Relaxed point defects in Cu2CdSiSeS3 (Cm)

Each is one defect in a periodic cell, named by the atoms that it adds and removes. Nearby atoms may have rearranged, and its site needn't be the most stable one. Unless it was free, the lattice is the bulk crystal's, which may come from another functional.

Cu in place of one Se atom (Cd6Cu13S18Se5Si6, charge -3), relaxed in r2SCAN:
48
Lattice="3.8481 -7.8053 -5.2043 3.9741 -7.8053 5.202 -7.8222 -7.8053 0.0024" pbc="T T T"
S -2.148 -13.549 -3.977
S 1.788 -9.42 -4.014
Si -2.104 -11.842 -2.72
Cd 1.957 -11.575 -2.672
Si 1.893 -7.663 -2.647
Cd 1.902 -4.084 -2.597
Cd -2.19 -15.78 -2.316
Se 3.879 -15.591 -1.527
S 0.034 -7.769 -1.38
Se -0.335 -19.488 -1.334
S 0.272 -15.594 -1.323
S -3.731 -11.865 -1.262
Se -0.325 -11.728 -1.315
S 4.073 -11.447 -1.261
Se -0.366 -3.87 -1.298
Se -4.118 -7.805 -1.164
Cu 3.471 -7.674 -1.16
Cu -3.071 -17.254 -0.328
Cu 3.784 -13.534 -0.218
Cu 3.886 -17.55 -0.095
Cu -0.117 -21.588 -0.04
Cu 0 -17.451 -0.038
Cu 0.027 -13.767 -0.003
Cu -3.931 -9.96 -0.007
Cu -0.18 -9.582 -0.034
Cu -0.051 -5.951 -0.006
Cu -0.103 -1.774 0.004
Cu -3.978 -5.784 0.167
Cu -3.944 -13.557 0.353
S 5.676 -13.853 1.049
S 1.934 -17.947 1.135
S 1.647 -10.277 1.127
S -5.927 -9.945 1.081
S 1.944 -13.543 1.204
S -2.049 -9.482 1.238
S -1.869 -13.905 1.295
Cd 2.968 -8.097 1.288
S -1.99 -6.038 1.264
S 1.781 -5.517 1.3
S -1.726 -17.375 1.458
Cd 1.95 -15.764 2.448
Si 1.799 -11.818 2.497
Si 1.805 -3.778 2.458
Si -1.924 -15.602 2.648
Cd -1.907 -11.663 2.572
Si -1.906 -7.767 2.57
S -3.732 -15.599 3.769
S 0.202 -11.783 3.963

Cu in place of one Se atom (Cd6Cu13S18Se5Si6, charge -2, atomic moments summing to 0.6 μB), relaxed in r2SCAN:
48
Lattice="3.8481 -7.8053 -5.2043 3.9741 -7.8053 5.202 -7.8222 -7.8053 0.0024" pbc="T T T"
S 1.772 -9.435 -4.058
S -2.148 -13.564 -3.924
Si -2.095 -11.819 -2.701
Cd 1.946 -11.577 -2.695
Si 1.868 -7.688 -2.721
Cd 1.913 -4.109 -2.597
Cd -2.205 -15.742 -2.255
Se 3.842 -15.588 -1.525
S 0.07 -7.779 -1.386
Se -0.309 -19.507 -1.343
S 0.245 -15.601 -1.316
S -3.733 -11.831 -1.253
Se -0.312 -11.719 -1.301
S 4.092 -11.486 -1.304
Se -0.348 -3.871 -1.294
Se -4.091 -7.801 -1.162
Cu 3.378 -7.716 -1.132
Cu 4.66 -9.499 -0.264
Cu 3.779 -13.541 -0.219
Cu 3.854 -17.559 -0.115
Cu -0.089 -21.582 -0.029
Cu -0.036 -17.471 -0.04
Cu 0.036 -13.766 -0.006
Cu -3.99 -9.942 0.019
Cu -0.174 -9.595 -0.029
Cu -0.094 -5.969 -0.021
Cu -0.101 -1.791 -0.002
Cu -4.004 -5.763 0.157
Cu -3.876 -13.559 0.313
S 5.685 -13.856 1.023
S 1.913 -17.944 1.137
S 1.707 -10.219 1.107
S 1.947 -13.51 1.203
S -5.954 -9.918 1.163
S -2.062 -9.477 1.218
S 1.821 -5.527 1.204
S -1.846 -13.913 1.302
S -2.013 -6.037 1.256
Cd 2.992 -8.053 1.414
S -1.743 -17.385 1.464
Cd 1.97 -15.743 2.434
Si 1.832 -11.784 2.49
Si 1.845 -3.823 2.451
Cd -1.882 -11.645 2.551
Si -1.93 -7.771 2.554
Si -1.886 -15.603 2.657
S -3.695 -15.598 3.789
S 0.219 -11.772 3.938

Cu in place of one Cd atom (Cd5Cu13S18Se6Si6, charge -1), loosely relaxed in r2SCAN:
48
Lattice="3.8481 -7.8053 -5.2043 3.9741 -7.8053 5.202 -7.8222 -7.8053 0.0024" pbc="T T T"
S 1.863 -9.504 -4.023
S -2.021 -13.566 -3.895
Cu -1.893 -15.665 -2.727
Si -2.058 -11.788 -2.719
Cd 1.965 -11.728 -2.714
Si 1.918 -7.805 -2.694
S 0.038 -15.608 -1.456
Se 3.794 -7.8 -1.433
Se -0.264 -19.525 -1.291
Se 3.603 -15.61 -1.303
S -3.719 -11.707 -1.328
Se -0.265 -11.708 -1.299
S 4.11 -11.694 -1.336
Se -4.158 -7.796 -1.323
S 0.223 -7.798 -1.338
Se -0.257 -3.879 -1.296
Cu -0.047 -17.423 -0.054
Cu 0.06 -21.573 0.045
Cu 3.883 -17.665 0.008
Cu -0.014 -13.815 -0.049
Cu -3.943 -13.613 -0.04
Cu 3.88 -13.561 0.005
Cu -3.956 -9.856 0.016
Cu 3.908 -9.797 -0.048
Cu -0.039 -9.653 0.009
Cu -0.011 -5.954 0
Cu -3.971 -5.751 0.031
Cu 0.015 -1.837 0.052
S 1.889 -17.879 1.146
S 5.847 -13.926 1.144
S -1.985 -17.316 1.189
S -1.991 -13.921 1.161
S 1.909 -13.421 1.187
S 1.934 -10.007 1.156
S -1.997 -9.507 1.186
S -1.998 -6.115 1.156
S 1.932 -5.556 1.177
S -5.877 -9.865 1.273
Cd -1.872 -19.544 2.485
Cd 2.049 -15.68 2.469
Si -1.995 -15.613 2.495
Cd -1.901 -11.729 2.49
Si 1.921 -11.708 2.491
Si -2.07 -7.806 2.506
Cd 2 -7.788 2.486
Si 1.927 -3.829 2.482
S -3.665 -15.599 3.858
S 0.252 -11.702 3.862

Cu in place of one Si atom (Cd6Cu13S18Se6Si5, charge -3), relaxed in r2SCAN:
48
Lattice="3.8481 -7.8053 -5.2043 3.9741 -7.8053 5.202 -7.8222 -7.8053 0.0024" pbc="T T T"
S -2.003 -13.459 -4.028
S 1.893 -9.542 -3.946
Cd 1.99 -11.893 -2.81
Si -2.015 -11.763 -2.715
Si 1.884 -7.814 -2.705
Cd -1.786 -15.644 -2.595
S -3.712 -11.767 -1.378
S 0.21 -7.776 -1.365
Se -0.249 -19.515 -1.3
Se -0.224 -11.748 -1.33
S 4.104 -11.702 -1.33
Se -4.167 -7.816 -1.31
Se 3.685 -7.801 -1.318
Se -0.262 -3.85 -1.332
S 0.156 -15.604 -1.156
Se 3.637 -15.6 -1.242
Cu -3.899 -5.694 -0.057
Cu 0.027 -21.564 -0.001
Cu 3.937 -17.597 0.005
Cu -3.948 -13.576 0.018
Cu 3.901 -13.606 -0.008
Cu -3.92 -9.924 -0.027
Cu 3.885 -9.856 -0.009
Cu -0.048 -9.654 -0.043
Cu -0.002 -5.929 -0.022
Cu -0.032 -1.846 0.034
Cu -0.053 -17.466 0.058
Cu -0.044 -13.759 0.07
S -1.998 -9.552 1.05
S -1.979 -6.073 1.019
S 1.905 -9.967 1.139
S 1.928 -17.87 1.167
S -2.031 -17.331 1.227
S -2.037 -13.907 1.236
S 5.874 -13.92 1.171
S 1.931 -13.368 1.196
S -5.89 -10.008 1.178
S 1.924 -5.607 1.202
Cd 2.036 -15.637 2.447
Cd -1.896 -11.584 2.362
Cd -1.882 -19.551 2.491
Si -1.998 -15.617 2.517
Si 1.899 -11.654 2.478
Cu -2.101 -7.808 2.465
Si 1.924 -3.904 2.507
Cd 1.923 -7.821 2.639
S 0.225 -11.635 3.813
S -3.653 -15.615 3.888

Cu in place of one Si atom (Cd6Cu13S18Se6Si5, charge -2, atomic moments summing to 0.9 μB), loosely relaxed in r2SCAN:
48
Lattice="3.8481 -7.8053 -5.2043 3.9741 -7.8053 5.202 -7.8222 -7.8053 0.0024" pbc="T T T"
S -2.005 -13.447 -4.018
S 1.907 -9.556 -3.951
Cd 1.988 -11.9 -2.806
Si -2.027 -11.752 -2.709
Si 1.891 -7.822 -2.713
Cd -1.825 -15.64 -2.608
S -3.714 -11.751 -1.36
S 0.218 -7.79 -1.372
Se -0.253 -19.502 -1.299
Se -0.222 -11.752 -1.326
S 4.101 -11.708 -1.338
Se -4.179 -7.801 -1.316
Se 3.676 -7.799 -1.309
Se -0.26 -3.863 -1.325
S 0.14 -15.598 -1.162
Se 3.654 -15.613 -1.225
Cu -0.033 -9.683 -0.07
Cu -3.905 -5.688 -0.064
Cu 0.034 -21.555 -0.005
Cu 3.946 -17.61 0.021
Cu -3.951 -13.577 0.021
Cu 3.907 -13.597 -0.002
Cu -3.897 -9.902 -0.038
Cu 3.884 -9.859 -0.018
Cu -0.03 -5.936 -0.038
Cu -0.015 -1.844 0.029
Cu -0.057 -17.463 0.067
Cu -0.048 -13.756 0.076
S -1.967 -9.512 1.031
S -1.996 -6.117 1.014
S 1.917 -9.978 1.15
S 1.932 -17.86 1.175
S -2.033 -17.321 1.222
S -2.035 -13.887 1.234
S 5.878 -13.925 1.165
S 1.935 -13.379 1.197
S -5.878 -10.009 1.176
S 1.913 -5.614 1.195
Cd -1.906 -11.568 2.383
Cd -1.882 -19.549 2.488
Si -2.011 -15.604 2.516
Cd 2.034 -15.635 2.462
Si 1.9 -11.667 2.483
Cu -2.088 -7.821 2.494
Si 1.922 -3.909 2.498
Cd 1.928 -7.826 2.625
S 0.223 -11.636 3.816
S -3.661 -15.608 3.888

Cd in place of one S atom (Cd7Cu12S17Se6Si6, charge +2), relaxed in r2SCAN:
48
Lattice="3.8481 -7.8053 -5.2043 3.9741 -7.8053 5.202 -7.8222 -7.8053 0.0024" pbc="T T T"
Cd -2.051 -13.565 -4.442
S 1.859 -9.468 -4.035
Si -2.054 -11.608 -2.651
Cd 1.961 -11.643 -2.671
Si 1.845 -7.776 -2.736
Cd -1.928 -15.96 -2.507
Se -0.242 -19.444 -1.308
Se 3.636 -15.567 -1.275
S 0.213 -15.536 -1.33
S -3.73 -11.639 -1.323
Se -0.265 -11.639 -1.272
S 4.116 -11.65 -1.327
S 0.209 -7.773 -1.337
Se 3.657 -7.697 -1.335
Se -0.259 -3.903 -1.314
Se -4.237 -7.811 -1.235
Cu -0.509 -21.625 -0.404
Cu -3.463 -5.79 -0.389
Cu 3.934 -9.752 -0.056
Cu 3.866 -17.607 0.029
Cu 0.017 -17.387 0.016
Cu -0.014 -13.7 -0.013
Cu -3.936 -13.489 0.001
Cu 3.841 -13.493 -0.012
Cu -3.918 -9.857 0.044
Cu 0.009 -9.587 0.032
Cu 0.019 -5.94 -0.012
Cu -0.056 -1.903 0.002
S -5.913 -10.081 1.116
S 1.968 -9.987 1.121
S 1.921 -17.746 1.203
S -1.964 -17.259 1.169
S -1.989 -13.867 1.153
S 5.769 -13.841 1.186
S 1.902 -13.378 1.192
S -1.975 -9.449 1.164
S -1.928 -6.039 1.205
S 1.943 -5.629 1.194
Cd -1.871 -11.669 2.434
Cd -1.885 -19.45 2.5
Si -2.018 -15.56 2.457
Cd 2.02 -15.538 2.541
Si 1.945 -11.66 2.468
Si -1.972 -7.772 2.496
Cd 1.967 -7.839 2.484
Si 1.904 -3.936 2.49
S 0.255 -11.605 3.843
S -3.663 -15.669 3.855

Cd in place of one S atom (Cd7Cu12S17Se6Si6, charge -2), loosely relaxed in r2SCAN:
48
Lattice="3.8481 -7.8053 -5.2043 3.9741 -7.8053 5.202 -7.8222 -7.8053 0.0024" pbc="T T T"
S -1.981 -13.61 -3.996
S 1.839 -9.519 -3.99
Cd 1.988 -11.78 -2.754
Si -1.938 -11.935 -2.694
Si 1.687 -7.8 -2.705
Cd -5.766 -11.804 -2.622
Cd -1.954 -15.827 -2.462
S -0.118 -7.813 -1.626
Se 3.811 -15.576 -1.38
S 4.144 -11.647 -1.39
Se -0.24 -19.477 -1.347
S -3.601 -11.764 -1.308
Se -4.108 -7.817 -1.315
Se 3.467 -7.778 -1.322
Se -0.209 -3.782 -1.278
Se -0.169 -11.85 -1.238
Cd 0.144 -15.631 -0.955
Cu 0.015 -6.021 -0.254
Cu 0.013 -9.574 -0.187
Cu 3.93 -17.599 -0.055
Cu 3.952 -13.541 -0.099
Cu 3.871 -9.818 -0.052
Cu -3.955 -13.6 0.001
Cu -3.829 -9.872 -0.011
Cu -3.869 -5.75 -0.004
Cu 0.023 -21.49 0.065
Cu -0.058 -1.783 0.079
Cu -0.174 -17.839 0.46
Cu -0.064 -13.474 0.561
S -1.853 -6.064 1.033
S -5.866 -10.05 1.058
S 1.9 -9.882 1.126
S -1.868 -9.481 1.09
S 1.886 -5.59 1.116
S 2.026 -18.119 1.158
S 5.834 -13.9 1.155
S 2.103 -13.191 1.213
S -2.113 -13.894 1.33
S -2.157 -17.351 1.357
Cd 1.25 -15.674 1.572
Si -1.949 -7.74 2.446
Si 1.936 -3.88 2.413
Cd -1.809 -11.583 2.496
Si 2.002 -11.543 2.495
Cd 2.137 -7.738 2.465
Si -2.014 -15.619 2.632
S 0.327 -11.67 3.857
S -3.664 -15.554 3.971

Cd in place of one S atom (Cd7Cu12S17Se6Si6, charge -4), loosely relaxed in r2SCAN:
48
Lattice="3.8481 -7.8053 -5.2043 3.9741 -7.8053 5.202 -7.8222 -7.8053 0.0024" pbc="T T T"
Cd -2.132 -13.326 -4.266
S 1.87 -9.573 -3.985
Cd -1.856 -15.477 -2.858
Cd 1.748 -11.772 -2.709
Si 1.781 -7.854 -2.681
Si -1.975 -11.58 -2.549
Se 0.105 -3.92 -1.594
Se -0.464 -19.41 -1.492
S 3.945 -11.714 -1.421
Se -4.18 -8.021 -1.411
Se 3.671 -15.571 -1.336
S 0.15 -7.811 -1.253
Se 3.585 -7.751 -1.296
S 0.246 -15.554 -1.196
S -3.631 -11.534 -1.067
Se -0.201 -11.521 -1.053
Cu -0.398 -21.629 -0.264
Cu -3.739 -5.933 -0.295
Cu -0.131 -1.975 -0.186
Cu 3.668 -13.53 -0.062
Cu 3.951 -9.85 -0.122
Cu -0.096 -5.818 -0.101
Cu 3.873 -17.592 0.047
Cu -0.094 -13.672 0.044
Cu -3.936 -13.493 0.014
Cu 0.025 -17.496 0.069
Cu -3.977 -9.826 0.343
Cu -0.092 -9.525 0.267
S 5.52 -14.095 1.135
S -6.114 -9.953 1.136
S 2.018 -9.918 1.146
S 1.848 -5.559 1.109
S -2.002 -17.44 1.156
S -2.029 -13.937 1.237
S 1.847 -13.248 1.219
S -1.998 -6.119 1.162
S 1.983 -17.566 1.292
S -2.027 -9.565 1.445
Cd -0.651 -19.891 1.744
Si -2.018 -15.742 2.397
Cd 1.982 -7.719 2.4
Si 1.74 -3.835 2.38
Cd 2.065 -15.384 2.497
Si 2.127 -11.552 2.535
Si -2.029 -7.803 2.553
Cd -1.832 -12.677 3.532
S -3.72 -15.689 3.755
S 0.556 -11.572 3.929

Cd in place of one S atom (Cd7Cu12S17Se6Si6, charge +1, atomic moments summing to 0.6 μB), relaxed in r2SCAN:
48
Lattice="3.8481 -7.8053 -5.2043 3.9741 -7.8053 5.202 -7.8222 -7.8053 0.0024" pbc="T T T"
Cd -2.07 -13.576 -4.333
S 1.866 -9.464 -4.02
Cd -1.929 -15.817 -2.718
Si -2.06 -11.551 -2.707
Cd 1.939 -11.646 -2.654
Si 1.862 -7.779 -2.701
Se -0.241 -19.476 -1.286
S 0.181 -15.552 -1.335
Se 3.636 -15.563 -1.282
S 4.111 -11.683 -1.326
S -3.713 -11.613 -1.31
Se -0.279 -11.612 -1.273
Se -4.208 -7.845 -1.301
S 0.214 -7.758 -1.32
Se 3.677 -7.741 -1.322
Se -0.262 -3.897 -1.319
Cu -0.482 -21.674 -0.387
Cu -3.504 -5.825 -0.381
Cu 3.888 -17.608 0.023
Cu 0.014 -17.393 0.011
Cu -0.027 -13.693 -0.033
Cu -3.929 -13.494 -0.026
Cu 3.861 -13.514 0.013
Cu 3.924 -9.793 -0.048
Cu -0.007 -9.584 0.038
Cu 0.015 -5.919 0.006
Cu -0.047 -1.898 0.022
Cu -3.924 -9.842 0.073
S -1.969 -17.28 1.15
S -5.916 -10.126 1.131
S 1.955 -9.988 1.133
S 1.934 -17.644 1.188
S -1.992 -13.872 1.153
S 5.793 -13.85 1.209
S 1.891 -13.354 1.172
S -1.98 -9.444 1.19
S -1.945 -6.039 1.207
S 1.958 -5.64 1.19
Si -2.005 -15.581 2.441
Cd -1.881 -11.676 2.449
Cd -1.86 -19.447 2.525
Cd 2.049 -15.495 2.526
Si 1.933 -11.66 2.475
Si -1.997 -7.762 2.517
Cd 1.969 -7.836 2.475
Si 1.91 -3.953 2.5
S -3.664 -15.704 3.815
S 0.25 -11.624 3.86

Cd in place of one S atom (Cd7Cu12S17Se6Si6, charge -1, atomic moments summing to 0.6 μB), relaxed in r2SCAN:
48
Lattice="3.8481 -7.8053 -5.2043 3.9741 -7.8053 5.202 -7.8222 -7.8053 0.0024" pbc="T T T"
S -1.969 -13.565 -4.008
S 1.866 -9.523 -4.007
Cd 1.995 -11.78 -2.762
Si -1.946 -11.907 -2.658
Cd -5.785 -11.806 -2.66
Si 1.741 -7.811 -2.712
Cd -1.958 -15.751 -2.62
S -0.035 -7.803 -1.592
Se 3.64 -15.587 -1.366
S 4.136 -11.661 -1.371
Se -0.23 -19.439 -1.315
S -3.631 -11.772 -1.313
Se -4.151 -7.815 -1.309
Se 3.545 -7.793 -1.328
Se -0.197 -3.784 -1.275
Se -0.159 -11.862 -1.23
Cd 0.185 -15.633 -0.943
Cu 0.055 -9.597 -0.199
Cu 0.061 -5.995 -0.24
Cu 3.951 -13.554 -0.092
Cu 3.942 -17.603 -0.045
Cu -3.967 -13.602 0.007
Cu -3.839 -9.876 -0.036
Cu 3.859 -9.834 -0.042
Cu -3.864 -5.747 -0.028
Cu 0.028 -21.484 0.052
Cu -0.012 -1.792 0.075
Cu -0.141 -17.812 0.492
Cu -0.068 -13.486 0.557
S -1.863 -9.516 1.033
S -1.854 -6.066 0.999
S 5.845 -13.918 1.139
S -5.836 -10.044 1.101
S 2.045 -18.09 1.194
S 2.097 -13.211 1.223
S 1.906 -9.886 1.153
S 1.9 -5.596 1.158
S -2.154 -17.338 1.335
S -2.123 -13.892 1.326
Cd 1.243 -15.662 1.647
Si -2.02 -7.775 2.323
Cd -1.814 -11.591 2.5
Si 2.002 -11.558 2.511
Cd 2.029 -7.751 2.523
Si 1.94 -3.889 2.457
Si -2.054 -15.616 2.628
S 0.321 -11.664 3.861
S -3.707 -15.556 3.964

Cd in place of one S atom (Cd7Cu12S17Se6Si6, charge -3, atomic moments summing to 0.6 μB), loosely relaxed in r2SCAN:
48
Lattice="3.8481 -7.8053 -5.2043 3.9741 -7.8053 5.202 -7.8222 -7.8053 0.0024" pbc="T T T"
Cd -2.15 -13.333 -4.221
S 1.851 -9.549 -3.994
Cd -1.667 -15.534 -2.918
Cd 1.745 -11.749 -2.706
Si 1.849 -7.829 -2.695
Si -2.058 -11.594 -2.473
Se 0.053 -3.916 -1.579
Se -0.47 -19.367 -1.487
S 3.934 -11.705 -1.405
Se -4.178 -8.014 -1.43
Se 3.696 -7.73 -1.38
Se 3.683 -15.578 -1.291
S 0.208 -7.795 -1.28
S 0.281 -15.55 -1.178
S -3.722 -11.532 -1.051
Se -0.235 -11.537 -1.064
Cu -0.362 -21.577 -0.34
Cu -3.722 -5.967 -0.271
Cu -0.17 -1.972 -0.184
Cu 3.891 -9.808 -0.132
Cu -0.068 -5.824 -0.103
Cu 3.859 -17.627 0.05
Cu -3.958 -13.521 0.023
Cu 3.739 -13.519 -0.025
Cu 0.034 -17.479 0.083
Cu -0.091 -13.674 0.057
Cu -0.11 -9.515 0.228
Cu -3.989 -9.781 0.353
S -2.027 -17.424 1.123
S 5.638 -14.033 1.115
S -6.14 -9.968 1.12
S 1.974 -9.937 1.147
S 1.851 -5.572 1.136
S -2.038 -13.94 1.233
S 1.861 -13.286 1.215
S -1.967 -6.111 1.179
S 1.977 -17.633 1.313
S -2.027 -9.551 1.435
Cd -0.729 -19.772 1.742
Si -2.027 -15.745 2.393
Cd 1.967 -7.747 2.413
Si 1.718 -3.836 2.389
Cd 2.096 -15.429 2.496
Si 2.084 -11.591 2.533
Si -1.994 -7.799 2.564
Cd -1.876 -12.721 3.527
S -3.721 -15.698 3.752
S 0.489 -11.625 3.935

Cd in place of one Se atom (Cd7Cu12S18Se5Si6, charge +2), relaxed in r2SCAN:
48
Lattice="3.8481 -7.8053 -5.2043 3.9741 -7.8053 5.202 -7.8222 -7.8053 0.0024" pbc="T T T"
S -2.114 -13.414 -4.013
S 1.842 -9.518 -4.047
Cd -1.585 -15.625 -2.967
Cd 1.868 -11.75 -2.779
Si 1.8 -7.811 -2.779
Si -2.059 -11.707 -2.691
S -3.769 -11.683 -1.359
S 4.042 -11.682 -1.427
Se -0.277 -19.508 -1.312
S 0.263 -15.606 -1.302
Se 3.679 -15.579 -1.285
Se -0.286 -11.717 -1.283
Se -4.195 -7.806 -1.304
S 0.204 -7.803 -1.346
Se -0.271 -3.885 -1.299
Cd 3.797 -7.789 -1.036
Cu -0.03 -5.961 -0.055
Cu -0.048 -21.564 -0.026
Cu 3.873 -17.663 -0.042
Cu 0.01 -17.478 -0.012
Cu 0.034 -13.753 -0.006
Cu 3.835 -13.48 -0.036
Cu -3.946 -9.86 0.021
Cu -0.049 -9.647 -0.039
Cu -3.986 -5.766 0.032
Cu -0.06 -1.837 -0.021
Cu -3.842 -13.22 0.268
Cu 3.956 -10.195 0.257
S -1.958 -17.302 1.144
S -1.946 -13.956 1.134
S 5.799 -13.922 1.115
S -5.95 -10.006 1.148
S -1.994 -6.133 1.137
S 1.926 -17.836 1.169
S 1.926 -13.411 1.206
S 1.894 -10.007 1.153
S -1.982 -9.503 1.188
S 1.911 -5.598 1.153
Si -2.019 -15.624 2.515
Cd 2.002 -15.638 2.484
Cd 5.884 -11.755 2.466
Cd -1.886 -11.707 2.491
Si 1.907 -11.717 2.514
Si -1.94 -7.801 2.499
Cd 2.009 -7.816 2.502
Si 1.917 -3.893 2.489
S -3.68 -15.602 3.859
S 0.24 -11.719 3.874

Cd in place of one Se atom (Cd7Cu12S18Se5Si6, charge -2), loosely relaxed in r2SCAN:
48
Lattice="3.8481 -7.8053 -5.2043 3.9741 -7.8053 5.202 -7.8222 -7.8053 0.0024" pbc="T T T"
S -2.123 -13.458 -4.074
S 1.778 -9.478 -4.07
Si -2.07 -11.787 -2.773
Cd 1.91 -11.651 -2.767
Si 5.66 -11.482 -2.742
Si 1.83 -7.767 -2.686
Cd 1.913 -4.065 -2.65
Cd -1.981 -15.54 -2.302
Se 3.982 -15.602 -1.621
S 0.031 -7.807 -1.375
Se -0.366 -19.474 -1.316
S 0.415 -15.634 -1.295
S -3.724 -11.763 -1.339
Se -0.308 -11.764 -1.337
S 4.015 -11.509 -1.34
Se -0.339 -3.879 -1.309
Se -4.152 -7.822 -1.232
Cd 3.646 -7.746 -0.915
Cu 3.854 -13.583 -0.254
Cu 3.913 -17.575 -0.192
Cu -0.103 -9.652 -0.06
Cu -0.052 -5.959 -0.056
Cu -0.126 -21.571 -0.025
Cu -0.006 -17.478 0.001
Cu 0.049 -13.784 -0.014
Cu -3.952 -9.92 0.001
Cu -0.064 -1.801 0.029
Cu -3.955 -5.797 0.087
Cu -3.831 -13.237 0.418
Cu 3.964 -9.996 0.398
S 1.969 -17.892 1.099
S 5.699 -13.898 1.076
S 1.763 -10.312 1.096
S 1.995 -13.579 1.162
S -5.906 -9.798 1.167
S -1.998 -9.522 1.188
S -1.982 -6.096 1.192
S 1.812 -5.331 1.167
S -1.857 -17.372 1.349
S -1.858 -13.904 1.282
Cd 2.622 -7.833 1.642
Cd 1.942 -15.758 2.453
Si 1.851 -11.879 2.471
Si -1.837 -7.811 2.504
Si -1.977 -15.624 2.604
Cd -1.934 -11.671 2.583
S -3.721 -15.595 3.828
S 0.23 -11.798 3.892

Cd in place of one Se atom (Cd7Cu12S18Se5Si6, charge -4), loosely relaxed in r2SCAN:
48
Lattice="3.8481 -7.8053 -5.2043 3.9741 -7.8053 5.202 -7.8222 -7.8053 0.0024" pbc="T T T"
S 1.715 -9.663 -4.195
S -2.168 -13.33 -4.025
Si -2.055 -11.604 -2.758
Si 1.813 -7.972 -2.794
Cd 2.013 -11.698 -2.742
Si 5.606 -11.443 -2.633
Cd -2.134 -15.322 -2.16
Cd 2.243 -5.271 -1.846
Se 3.93 -15.58 -1.653
Se -0.237 -11.759 -1.38
S -3.596 -11.297 -1.363
S -0.013 -7.896 -1.406
Se -0.251 -3.921 -1.449
S 0.336 -15.629 -1.314
Se -0.4 -19.41 -1.225
S 3.999 -11.51 -1.196
Se -4.232 -7.667 -1.208
Cd 3.414 -7.724 -0.914
Cu 3.856 -17.577 -0.313
Cu 3.777 -13.593 -0.22
Cu -0.048 -5.965 -0.11
Cu -0.09 -1.885 -0.059
Cu -0.153 -21.545 0.016
Cu -0.039 -13.791 -0.014
Cu -3.684 -13.222 -0.039
Cu -0.125 -9.711 -0.036
Cu -0.1 -17.383 0.115
Cu -4.059 -9.638 0.192
Cu -3.99 -5.701 0.172
Cu 3.974 -9.839 0.407
S 1.992 -17.788 1.025
S 5.638 -14.083 0.99
S 1.92 -13.599 1.164
S 1.742 -10.303 1.153
S -2.029 -9.521 1.22
S -1.993 -6.109 1.177
S -1.938 -13.848 1.281
S -6.03 -9.735 1.283
S 1.782 -5.273 1.29
S -1.876 -17.43 1.509
Cd 2.605 -7.786 1.679
Cd 1.855 -15.751 2.51
Si 1.854 -11.894 2.483
Si -1.892 -7.809 2.512
Si -2.024 -15.623 2.565
Cd -2.013 -11.68 2.621
S -3.735 -15.562 3.854
S 0.197 -11.812 3.866

Cd in place of one Se atom (Cd7Cu12S18Se5Si6, charge +1, atomic moments summing to 0.6 μB), relaxed in r2SCAN:
48
Lattice="3.8481 -7.8053 -5.2043 3.9741 -7.8053 5.202 -7.8222 -7.8053 0.0024" pbc="T T T"
S 1.814 -9.494 -4.057
S -2.078 -13.437 -4.012
Cd 1.878 -11.712 -2.804
Cd -1.733 -15.639 -2.743
Si -2.052 -11.724 -2.712
Si 1.764 -7.793 -2.734
S 4.046 -11.669 -1.439
S 0.097 -7.799 -1.362
Se -0.295 -19.518 -1.317
S 0.303 -15.611 -1.293
Se 3.7 -15.576 -1.312
S -3.74 -11.705 -1.348
Se -0.278 -11.722 -1.301
Se -4.186 -7.802 -1.276
Se -0.281 -3.868 -1.297
Cd 3.82 -7.81 -1.127
Cu 3.871 -17.657 -0.054
Cu 3.842 -13.48 -0.054
Cu -0.033 -5.955 -0.06
Cu -0.043 -21.564 0.001
Cu -0.016 -17.482 -0.017
Cu 0.024 -13.757 -0.014
Cu -3.94 -9.866 0.012
Cu -0.051 -9.65 -0.045
Cu -3.962 -5.745 0.029
Cu -0.065 -1.824 0.005
Cu 3.99 -10.159 0.236
Cu -3.818 -13.264 0.259
S 1.92 -17.853 1.146
S 5.777 -13.909 1.108
S -5.926 -9.998 1.145
S 1.914 -10.002 1.121
S -1.988 -6.123 1.146
S 1.922 -5.602 1.128
S -1.932 -17.334 1.219
S -1.923 -13.949 1.181
S 1.931 -13.398 1.185
S -1.98 -9.508 1.187
Cd 1.96 -15.644 2.447
Si -2 -15.629 2.539
Cd 5.902 -11.792 2.496
Cd -1.896 -11.707 2.503
Si 1.913 -11.708 2.493
Si -1.935 -7.802 2.492
Cd 2.031 -7.818 2.474
Si 1.911 -3.89 2.461
S -3.677 -15.596 3.866
S 0.248 -11.709 3.853

Cd in place of one Se atom (Cd7Cu12S18Se5Si6, charge -1, atomic moments summing to 0.6 μB), loosely relaxed in r2SCAN:
48
Lattice="3.8481 -7.8053 -5.2043 3.9741 -7.8053 5.202 -7.8222 -7.8053 0.0024" pbc="T T T"
S 1.765 -9.484 -4.101
S -2.116 -13.488 -3.997
Cd 1.908 -11.647 -2.785
Si 1.818 -7.763 -2.754
Si -2.066 -11.77 -2.735
Si 5.686 -11.548 -2.722
Cd 1.933 -4.071 -2.659
Cd -1.935 -15.589 -2.357
Se 3.936 -15.592 -1.592
S 4.024 -11.535 -1.355
S 0.071 -7.805 -1.384
Se -0.336 -19.49 -1.317
S 0.386 -15.627 -1.284
S -3.725 -11.754 -1.312
Se -0.292 -11.752 -1.322
Se -0.319 -3.873 -1.311
Se -4.143 -7.821 -1.221
Cd 3.603 -7.762 -0.947
Cu 3.878 -17.581 -0.191
Cu 3.836 -13.566 -0.241
Cu -0.111 -9.651 -0.065
Cu -0.064 -5.962 -0.068
Cu -0.086 -21.565 -0.014
Cu -0.017 -17.48 0.004
Cu 0.046 -13.776 -0.009
Cu -3.983 -9.911 0.024
Cu -0.076 -1.807 0.009
Cu -3.979 -5.78 0.089
Cu -3.813 -13.293 0.382
Cu 3.973 -9.984 0.361
S 5.708 -13.885 1.041
S 1.951 -17.896 1.112
S 1.799 -10.231 1.094
S 1.841 -5.389 1.137
S 1.987 -13.53 1.167
S -5.941 -9.841 1.2
S -2.011 -9.51 1.181
S -1.992 -6.09 1.181
S -1.861 -17.374 1.347
S -1.85 -13.913 1.279
Cd 2.556 -7.83 1.785
Cd 1.957 -15.732 2.45
Si 1.869 -11.837 2.481
Si -1.864 -7.801 2.494
Si -1.952 -15.628 2.602
Cd -1.916 -11.665 2.552
S -3.694 -15.588 3.835
S 0.231 -11.782 3.882
